Relaxed structures: Fm-3m NaH(100) on Fd-3m Ge(110)

6 cells of NaH(100) on 3 of Ge(110), with [011] along [1-1-2]; the film is strained by +3.0% and −2.9% in the plane and +0.0% along its normal. The learned potential PET-MAD placed the film on the substrate, for up to three pairs of terminations. DFT then relaxed up to 6 Å on each side of the interface, with the rest of the substrate held and the rest of the film rigid, and the same atoms of each slab alone.

The interface (66 Ge, 54 H and 48 Na atoms), relaxed in r2SCAN+rVV10:
168
Lattice="4.0008 5.658 0 -8.0016 5.658 0 0 0 56" pbc="T T F"
H 0.011 1.942 7.583
H -6 5.136 7.579
H -1.999 5.136 7.579
H 2.002 5.136 7.579
H -3.99 7.6 7.583
H 0.011 7.6 7.583
Ge -3.997 2.852 8.825
Ge 0.004 2.852 8.825
Ge -1.997 4.229 8.825
Ge 2.004 4.229 8.825
Ge -3.997 8.509 8.825
Ge -1.997 9.887 8.825
Ge 0.004 1.418 10.796
Ge -5.998 5.659 10.796
Ge -1.997 5.659 10.796
Ge 2.004 5.659 10.796
Ge -3.997 7.076 10.796
Ge 0.004 7.076 10.796
Ge -3.999 2.829 12.798
Ge 0.002 2.829 12.798
Ge -5.999 4.246 12.798
Ge -1.998 4.246 12.798
Ge 2.003 4.246 12.798
Ge -3.999 8.487 12.798
Ge 0 1.415 14.799
Ge -6.001 5.658 14.799
Ge -2 5.658 14.799
Ge 2 5.658 14.799
Ge -4.001 7.072 14.799
Ge 0 7.072 14.799
Ge -4.001 2.829 16.799
Ge 0 2.829 16.799
Ge -6.001 4.244 16.799
Ge -2 4.244 16.799
Ge 2 4.244 16.799
Ge -4.001 8.487 16.799
Ge 0 1.415 18.8
Ge -6.001 5.658 18.8
Ge -2 5.658 18.8
Ge 2 5.658 18.8
Ge -4.001 7.072 18.8
Ge 0 7.072 18.8
Ge -4.001 2.829 20.8
Ge 0 2.829 20.8
Ge -6.001 4.244 20.8
Ge -2 4.244 20.8
Ge 2 4.244 20.8
Ge -4.001 8.487 20.8
Ge 0 1.415 22.8
Ge -6.001 5.658 22.8
Ge -2 5.658 22.8
Ge 2 5.658 22.8
Ge -4.001 7.072 22.8
Ge 0 7.072 22.8
Ge 0.007 2.82 24.813
Ge -4.011 2.85 24.785
Ge -1.992 4.244 24.796
Ge -6.009 4.267 24.831
Ge 1.997 4.258 24.802
Ge -4.008 8.501 24.775
Ge -0.004 1.35 26.826
Ge 1.973 5.628 26.821
Ge -2.041 5.683 26.76
Ge -0.005 7.046 26.772
Ge -4.023 7.114 26.767
Ge -5.96 5.631 26.882
Ge 0.022 3.246 28.319
Ge -3.997 3.209 28.373
Ge -3.988 8.641 28.65
Ge 2.015 4.45 28.994
Ge -1.991 4.5 28.966
Ge -6.002 4.402 29.09
H -3.999 7.679 29.894
Na -1.983 6.632 31.404
Na -6.58 6.129 31.625
Na -3.789 4.154 31.712
Na 0.683 4.996 31.737
H 0.232 7.449 31.686
Na -1.303 2.143 31.755
Na -4.821 8.784 31.788
H 0.977 2.64 31.864
H -4.242 6.434 31.936
H -1.564 4.466 32.04
H 3.206 5.437 31.951
H -1.317 2.156 34.223
Na 1.012 2.642 34.204
H -4.017 4.043 34.155
Na -1.611 4.54 34.23
H 0.734 5.016 34.204
Na 3.064 5.489 34.209
H -6.586 5.914 34.191
Na -4.265 6.426 34.185
H -1.957 6.951 34.194
Na 0.348 7.358 34.153
H -4.584 8.783 34.182
Na -2.29 9.249 34.343
Na -1.289 2.178 36.606
H 1.045 2.649 36.606
Na -3.956 4.064 36.606
H -1.622 4.535 36.606
Na 0.712 5.007 36.606
H 3.046 5.478 36.606
Na -6.623 5.95 36.606
H -4.289 6.421 36.606
Na -1.956 6.893 36.606
H 0.378 7.364 36.606
Na -4.623 8.779 36.606
H -2.289 9.25 36.606
H -1.289 2.178 38.986
Na 1.045 2.649 38.986
H -3.956 4.064 38.986
Na -1.622 4.535 38.986
H 0.712 5.007 38.986
Na 3.046 5.478 38.986
H -6.623 5.95 38.986
Na -4.289 6.421 38.986
H -1.956 6.893 38.986
Na 0.378 7.364 38.986
H -4.623 8.779 38.986
Na -2.289 9.25 38.986
Na -1.289 2.178 41.366
H 1.045 2.649 41.366
Na -3.956 4.064 41.366
H -1.622 4.535 41.366
Na 0.712 5.007 41.366
H 3.046 5.478 41.366
Na -6.623 5.95 41.366
H -4.289 6.421 41.366
Na -1.956 6.893 41.366
H 0.378 7.364 41.366
Na -4.623 8.779 41.366
H -2.289 9.25 41.366
H -1.289 2.178 43.746
Na 1.045 2.649 43.746
H -3.956 4.064 43.746
Na -1.622 4.535 43.746
H 0.712 5.007 43.746
Na 3.046 5.478 43.746
H -6.623 5.95 43.746
Na -4.289 6.421 43.746
H -1.956 6.893 43.746
Na 0.378 7.364 43.746
H -4.623 8.779 43.746
Na -2.289 9.25 43.746
Na -1.28 2.184 46.117
H 1.047 2.655 46.113
Na -3.947 4.07 46.117
H -1.62 4.541 46.113
Na 0.721 5.013 46.117
H 3.047 5.484 46.113
Na -6.614 5.956 46.117
H -4.288 6.427 46.113
Na -1.946 6.899 46.117
H 0.38 7.37 46.113
Na -4.614 8.785 46.117
H -2.287 9.256 46.113
H -1.291 2.18 48.505
Na 1.046 2.649 48.484
H -3.958 4.066 48.505
Na -1.621 4.535 48.484
H 0.71 5.009 48.505
Na 3.046 5.478 48.484
H -6.625 5.952 48.505
Na -4.288 6.421 48.484
H -1.958 6.895 48.505
Na 0.379 7.364 48.484
H -4.625 8.781 48.505
Na -2.288 9.25 48.484

The strained slab of Fm-3m NaH(100) alone (48 H and 48 Na atoms), relaxed in r2SCAN+rVV10:
96
Lattice="4.0008 5.658 0 -8.0016 5.658 0 0 0 30.24" pbc="T T F"
Na -1.279 2.169 6.816
H 1.054 2.645 6.799
Na -3.943 4.061 6.817
H -1.612 4.529 6.8
Na 0.723 5 6.81
H 3.054 5.473 6.797
Na -6.615 5.941 6.814
H -4.279 6.417 6.798
Na -1.944 6.887 6.815
H 0.389 7.36 6.801
Na -4.613 8.77 6.814
H -2.281 9.243 6.799
H -1.283 2.171 9.188
Na 1.047 2.643 9.18
H -3.951 4.06 9.186
Na -1.615 4.524 9.184
H 0.713 5.004 9.185
Na 3.055 5.469 9.186
H -6.616 5.946 9.18
Na -4.288 6.415 9.185
H -1.954 6.892 9.187
Na 0.384 7.359 9.184
H -4.62 8.778 9.189
Na -2.283 9.241 9.184
Na -1.284 2.171 11.544
H 1.05 2.643 11.544
Na -3.951 4.058 11.544
H -1.618 4.529 11.544
Na 0.716 5 11.544
H 3.05 5.472 11.544
Na -6.619 5.944 11.544
H -4.285 6.415 11.544
Na -1.951 6.886 11.544
H 0.383 7.358 11.544
Na -4.618 8.773 11.544
H -2.284 9.244 11.544
H -1.284 2.171 13.924
Na 1.05 2.643 13.924
H -3.951 4.058 13.924
Na -1.618 4.529 13.924
H 0.716 5 13.924
Na 3.05 5.472 13.924
H -6.619 5.944 13.924
Na -4.285 6.415 13.924
H -1.951 6.886 13.924
Na 0.383 7.358 13.924
H -4.618 8.773 13.924
Na -2.284 9.244 13.924
Na -1.284 2.171 16.303
H 1.05 2.643 16.303
Na -3.951 4.058 16.303
H -1.618 4.529 16.303
Na 0.716 5 16.303
H 3.05 5.472 16.303
Na -6.619 5.944 16.303
H -4.285 6.415 16.303
Na -1.951 6.886 16.303
H 0.383 7.358 16.303
Na -4.618 8.773 16.303
H -2.284 9.244 16.303
H -1.284 2.171 18.683
Na 1.05 2.643 18.683
H -3.951 4.058 18.683
Na -1.618 4.529 18.683
H 0.716 5 18.683
Na 3.05 5.472 18.683
H -6.619 5.944 18.683
Na -4.285 6.415 18.683
H -1.951 6.886 18.683
Na 0.383 7.358 18.683
H -4.618 8.773 18.683
Na -2.284 9.244 18.683
Na -1.275 2.178 21.055
H 1.052 2.648 21.051
Na -3.942 4.064 21.055
H -1.616 4.534 21.051
Na 0.725 5.007 21.055
H 3.052 5.477 21.051
Na -6.609 5.95 21.055
H -4.283 6.42 21.051
Na -1.942 6.893 21.055
H 0.385 7.363 21.051
Na -4.609 8.779 21.055
H -2.283 9.249 21.051
H -1.286 2.173 23.443
Na 1.051 2.643 23.422
H -3.953 4.059 23.443
Na -1.617 4.529 23.422
H 0.714 5.002 23.443
Na 3.051 5.472 23.422
H -6.621 5.945 23.443
Na -4.284 6.415 23.422
H -1.953 6.888 23.443
Na 0.384 7.358 23.422
H -4.62 8.774 23.443
Na -2.283 9.244 23.422
